Relaxed structures: P21/c La2Si2O7(011) on P4/nmm WO3(001)

1 cell of La2Si2O7(011) on 3 of WO3(001), with [100] along [100]; the film is strained by +0.8% and −2.3% in the plane and +0.6% along its normal. The learned potential PET-MAD placed the film on the substrate, for up to three pairs of terminations. DFT then relaxed up to 6 Å on each side of the interface, with the rest of the substrate held and the rest of the film rigid, and the same atoms of each slab alone.

The interface (24 La, 192 O, 24 Si and 36 W atoms), relaxed in r2SCAN+rVV10:
276
Lattice="5.3025 0 0 0 15.9074 0 0 0 61.44" pbc="T T F"
O 0 2.65 6.973
O 0 7.953 6.973
O 0 13.255 6.973
W 0.006 2.653 8.658
W 0.006 7.956 8.658
W 0.006 13.258 8.658
O 1.351 1.299 8.932
O 3.949 1.298 8.934
O 1.346 4.006 8.922
O 3.942 3.998 8.922
O 1.351 6.601 8.932
O 3.949 6.601 8.934
O 1.346 9.309 8.922
O 3.942 9.301 8.922
O 1.351 11.904 8.932
O 3.949 11.903 8.934
O 1.346 14.611 8.922
O 3.942 14.603 8.922
W 2.656 0.001 9.348
W 2.656 5.304 9.348
W 2.656 10.606 9.348
O 5.3 2.655 10.98
O 5.3 7.958 10.98
O 5.3 13.26 10.98
O 2.653 5.3 11.066
O 2.653 10.602 11.066
O 2.653 15.905 11.066
W 0 2.651 12.735
W 0 7.954 12.735
W 0 13.256 12.735
O 1.326 1.326 12.992
O 3.977 1.326 12.992
O 1.326 3.977 12.992
O 3.977 3.977 12.992
O 1.326 6.628 12.992
O 3.977 6.628 12.992
O 1.326 9.279 12.992
O 3.977 9.279 12.992
O 1.326 11.931 12.992
O 3.977 11.931 12.992
O 1.326 14.582 12.992
O 3.977 14.582 12.992
W 2.651 0 13.248
W 2.651 5.303 13.248
W 2.651 10.605 13.248
O 0 2.651 14.902
O 0 7.954 14.902
O 0 13.256 14.902
O 2.651 0 15.001
O 2.651 5.303 15.001
O 2.651 10.605 15.001
W 0 2.651 16.655
W 0 7.954 16.655
W 0 13.256 16.655
O 1.326 1.326 16.912
O 3.977 1.326 16.912
O 1.326 3.977 16.912
O 3.977 3.977 16.912
O 1.326 6.628 16.912
O 3.977 6.628 16.912
O 1.326 9.279 16.912
O 3.977 9.279 16.912
O 1.326 11.931 16.912
O 3.977 11.931 16.912
O 1.326 14.582 16.912
O 3.977 14.582 16.912
W 2.651 0 17.168
W 2.651 5.303 17.168
W 2.651 10.605 17.168
O 0 2.651 18.823
O 0 7.954 18.823
O 0 13.256 18.823
O 2.651 0 18.922
O 2.651 5.303 18.922
O 2.651 10.605 18.922
W 0 2.651 20.576
W 0 7.954 20.576
W 0 13.256 20.576
O 1.326 1.326 20.832
O 3.977 1.326 20.832
O 1.326 3.977 20.832
O 3.977 3.977 20.832
O 1.326 6.628 20.832
O 3.977 6.628 20.832
O 1.326 9.279 20.832
O 3.977 9.279 20.832
O 1.326 11.931 20.832
O 3.977 11.931 20.832
O 1.326 14.582 20.832
O 3.977 14.582 20.832
W 2.651 0 21.089
W 2.651 5.303 21.089
W 2.651 10.605 21.089
O 0 2.651 22.743
O 0 7.954 22.743
O 0 13.256 22.743
O 2.651 0 22.842
O 2.651 5.303 22.842
O 2.651 10.605 22.842
W 0 2.651 24.496
W 0 7.954 24.496
W 0 13.256 24.496
O 1.326 1.326 24.753
O 3.977 1.326 24.753
O 1.326 3.977 24.753
O 3.977 3.977 24.753
O 1.326 6.628 24.753
O 3.977 6.628 24.753
O 1.326 9.279 24.753
O 3.977 9.279 24.753
O 1.326 11.931 24.753
O 3.977 11.931 24.753
O 1.326 14.582 24.753
O 3.977 14.582 24.753
W 2.651 -0.001 25.034
W 2.651 5.304 25.026
W 2.651 10.605 25.057
O 0.002 2.643 26.648
O 0.007 7.994 26.685
O 5.301 13.22 26.7
O 2.646 5.309 26.782
O 2.651 10.603 26.801
O 2.654 15.903 26.788
W 0.003 2.644 28.367
W 0.002 7.975 28.406
W 0.003 13.233 28.422
O 1.308 1.348 28.778
O 4 1.348 28.791
O 1.303 3.952 28.78
O 3.995 3.951 28.765
O 1.303 6.654 28.807
O 3.998 6.654 28.785
O 1.308 14.554 28.812
O 3.999 14.555 28.822
O 1.308 9.255 28.868
O 4 9.256 28.867
O 1.307 11.951 28.881
O 3.996 11.953 28.881
W 2.655 5.301 29.004
W 2.655 15.899 29.038
W 2.654 10.601 29.177
O 2.672 5.279 30.727
O 2.639 0.051 30.758
O 2.653 10.58 30.877
La 2.455 6.143 33.07
La 2.374 0.105 33.291
O 3.952 7.907 33.332
O 1.276 8.122 33.645
O 5.26 15.627 33.587
O 0.667 4.996 33.74
O 2.609 13.92 33.895
La 2.686 9.979 34.23
Si 5.155 8.046 34.419
O 1.111 1.767 34.534
O 3.701 1.578 34.563
O 3.5 4.908 34.69
Si 5.117 0.834 34.751
Si 5.061 5.208 35.06
O 1.298 11.912 35.075
O 4.825 9.433 35.17
Si 2.519 12.986 35.182
O 3.774 11.956 35.302
O 5.176 6.8 35.474
La 2.447 3.122 35.977
O 5.186 0.236 36.292
O 0.238 4.296 36.299
O 2.152 9.704 36.423
O 2.417 13.886 36.544
La 5.231 10.954 36.999
O 2.659 7.356 37.51
Si 5.099 1.11 37.661
O 3.867 2.16 37.663
O 2.861 4.682 37.804
Si 2.477 8.946 37.804
O 1.14 2 37.922
Si 2.482 13.414 38.093
Si 2.649 6.1 38.524
O 3.803 9.567 38.515
O 1.282 12.362 38.477
O 3.844 12.618 38.504
La 5.184 4.146 38.646
O 1.241 9.296 38.804
O 4.818 0.227 38.979
O 2.239 14.662 39.075
O 1.296 6.039 39.404
O 3.863 6.185 39.62
La 2.573 1.099 39.777
La 5.239 14.079 39.95
La 2.547 11.026 40.227
La 5.213 8.098 40.401
O 3.922 3.008 40.558
O 1.189 3.153 40.769
O 0.242 10.441 41.098
O 2.973 8.972 41.2
O 1.244 15.808 41.374
La 2.6 5.046 41.536
Si 5.134 3.072 41.671
O 3.943 12.487 41.673
O 1.22 12.725 41.718
O 3.973 15.532 41.664
Si 0.001 11.691 42.082
O 1.313 7.197 42.227
Si 0.01 0.214 42.374
O 4.862 4.428 42.49
Si 2.654 8.077 42.499
O 3.907 7.061 42.592
O 5.141 1.801 42.674
La 2.569 14.187 43.184
O 0.014 11.256 43.644
O 0.364 15.32 43.723
O 2.157 4.904 43.779
O 2.492 8.961 43.853
La 5.245 6.032 44.312
O 2.675 2.511 44.827
O 3.912 13.164 44.908
Si 5.162 12.142 44.998
O 2.959 15.792 45.002
Si 2.504 4.098 45.127
O 1.202 13.019 45.266
Si 2.51 8.526 45.414
Si 2.682 1.236 45.826
O 3.846 4.683 45.836
O 1.293 7.489 45.778
O 3.872 7.733 45.824
La 5.213 15.168 45.966
O 1.269 4.411 46.125
O 4.846 11.249 46.3
O 2.267 9.777 46.396
O 1.324 1.154 46.725
O 3.891 1.3 46.941
La 2.601 12.121 47.098
La 5.268 9.194 47.27
La 2.575 6.141 47.548
La 5.241 3.213 47.721
O 3.95 14.03 47.879
O 1.217 14.175 48.09
O 0.27 5.556 48.419
O 3.001 4.087 48.521
O 1.272 10.923 48.695
La 2.628 0.161 48.857
O 3.971 7.601 48.993
O 1.248 7.84 49.039
O 4.001 10.647 48.985
Si 5.162 14.094 48.992
Si 0.031 6.806 49.406
O 1.371 2.313 49.579
Si 0.03 11.253 49.68
O 4.957 15.506 49.721
O 3.946 2.145 49.821
Si 2.717 3.202 49.836
O 5.149 12.839 49.988
La 2.571 9.199 50.576
O 0.113 6.359 50.952
O 0.377 10.517 51.066
O 2.298 0.043 51.237
O 2.653 4.059 51.217
La 0.046 1.187 51.524
O 2.63 13.434 52.011
O 4.014 8.255 52.203
Si 5.287 7.255 52.319
O 2.977 10.803 52.361
O 1.207 8.302 52.51
Si 2.756 15.011 52.454
Si 2.684 3.457 52.761
O 4.324 15.275 52.849
O 1.365 2.54 52.923
O 4.097 2.711 52.96
Si 2.651 12.199 53.083
La 5.156 10.164 53.184
O 5.173 6.215 53.541
O 1.21 12.155 53.837
O 1.852 15.198 53.792
O 2.51 4.541 53.945
La 0.149 4.22 54.182
O 3.83 12.409 54.188
La 0.061 14.061 54.449

The strained slab of P21/c La2Si2O7(011) alone (24 La, 84 O and 24 Si atoms), relaxed in r2SCAN+rVV10:
132
Lattice="5.3025 0 0 0 15.9074 0 0 0 34.56" pbc="T T F"
La 2.42 6.187 6.602
O 3.954 7.856 6.814
La 2.385 0.09 6.897
O 1.265 8.117 7.122
O 5.257 15.706 7.054
O 0.617 5.009 7.194
O 2.635 13.973 7.471
Si 5.143 8.049 7.911
La 2.641 10.058 7.86
O 3.725 1.653 8.057
O 1.155 1.762 8.108
O 3.461 4.96 8.182
Si 5.121 0.873 8.258
Si 5.039 5.216 8.548
O 1.296 11.902 8.5
O 4.821 9.429 8.661
Si 2.511 12.955 8.715
O 3.787 11.968 8.862
O 5.199 6.799 8.964
La 2.455 3.133 9.527
O 5.134 0.253 9.795
O 0.201 4.287 9.777
O 2.098 9.682 9.966
O 2.347 13.855 10.078
La 5.232 11.009 10.484
O 2.657 7.362 11.041
Si 5.083 1.109 11.184
O 3.859 2.172 11.201
O 2.844 4.692 11.334
O 1.129 1.999 11.43
Si 2.467 8.952 11.35
Si 2.463 13.41 11.63
O 3.797 9.588 12.027
O 1.265 12.363 12.034
O 3.832 12.624 12.033
Si 2.637 6.111 12.058
La 5.172 4.152 12.175
O 1.228 9.302 12.333
O 4.806 0.233 12.509
O 2.226 14.668 12.604
O 1.284 6.045 12.934
O 3.851 6.191 13.149
La 2.561 1.104 13.307
La 5.227 14.085 13.479
La 2.535 11.032 13.756
La 5.2 8.104 13.93
O 3.91 3.013 14.088
O 1.177 3.159 14.299
O 0.229 10.447 14.628
O 2.961 8.978 14.729
O 1.232 15.814 14.903
La 2.588 5.052 15.066
Si 5.122 3.078 15.2
O 3.931 12.492 15.202
O 1.208 12.731 15.248
O 3.961 15.538 15.193
Si 5.291 11.697 15.612
O 1.301 7.203 15.756
Si 5.301 0.219 15.903
O 4.85 4.434 16.019
Si 2.642 8.082 16.028
O 3.895 7.067 16.121
O 5.128 1.807 16.203
La 2.557 14.193 16.714
O 0.001 11.262 17.174
O 2.144 4.909 17.309
O 0.352 15.325 17.252
O 2.479 8.967 17.382
La 5.233 6.037 17.841
O 2.663 2.517 18.356
O 3.9 13.17 18.438
Si 5.149 12.148 18.528
O 2.946 15.798 18.531
Si 2.492 4.104 18.656
O 1.19 13.025 18.795
Si 2.498 8.532 18.943
O 1.281 7.494 19.308
Si 2.67 1.242 19.355
O 3.834 4.689 19.366
O 3.86 7.739 19.354
La 5.2 15.174 19.496
O 1.257 4.417 19.654
O 4.834 11.255 19.829
O 2.254 9.783 19.925
O 1.312 1.16 20.255
O 3.879 1.305 20.47
La 2.589 12.127 20.627
La 5.255 9.2 20.8
La 2.563 6.146 21.077
La 5.229 3.219 21.251
O 3.938 14.035 21.409
O 1.205 14.181 21.619
O 0.258 5.562 21.948
O 2.989 4.093 22.05
O 1.26 10.929 22.224
La 2.616 0.167 22.387
O 3.959 7.607 22.523
O 3.989 10.653 22.514
Si 5.15 14.1 22.521
O 1.236 7.846 22.569
Si 0.019 6.811 22.936
O 1.359 2.319 23.108
Si 0.018 11.258 23.209
O 4.944 15.511 23.25
O 3.933 2.15 23.35
Si 2.705 3.207 23.365
O 5.137 12.845 23.518
La 2.559 9.205 24.105
O 0.101 6.364 24.481
O 0.365 10.523 24.596
O 2.641 4.065 24.747
O 2.286 0.049 24.766
La 0.034 1.193 25.053
O 2.618 13.44 25.54
O 4.002 8.26 25.732
Si 5.274 7.261 25.848
O 2.964 10.809 25.891
O 1.195 8.308 26.04
Si 2.744 15.017 25.983
Si 2.672 3.463 26.29
O 4.312 15.28 26.378
O 1.352 2.546 26.452
O 4.085 2.716 26.49
Si 2.639 12.205 26.612
La 5.144 10.17 26.713
O 5.16 6.221 27.07
O 1.84 15.203 27.321
O 1.197 12.161 27.366
O 2.498 4.547 27.474
La 0.137 4.226 27.711
O 3.817 12.414 27.717
La 0.049 14.067 27.979
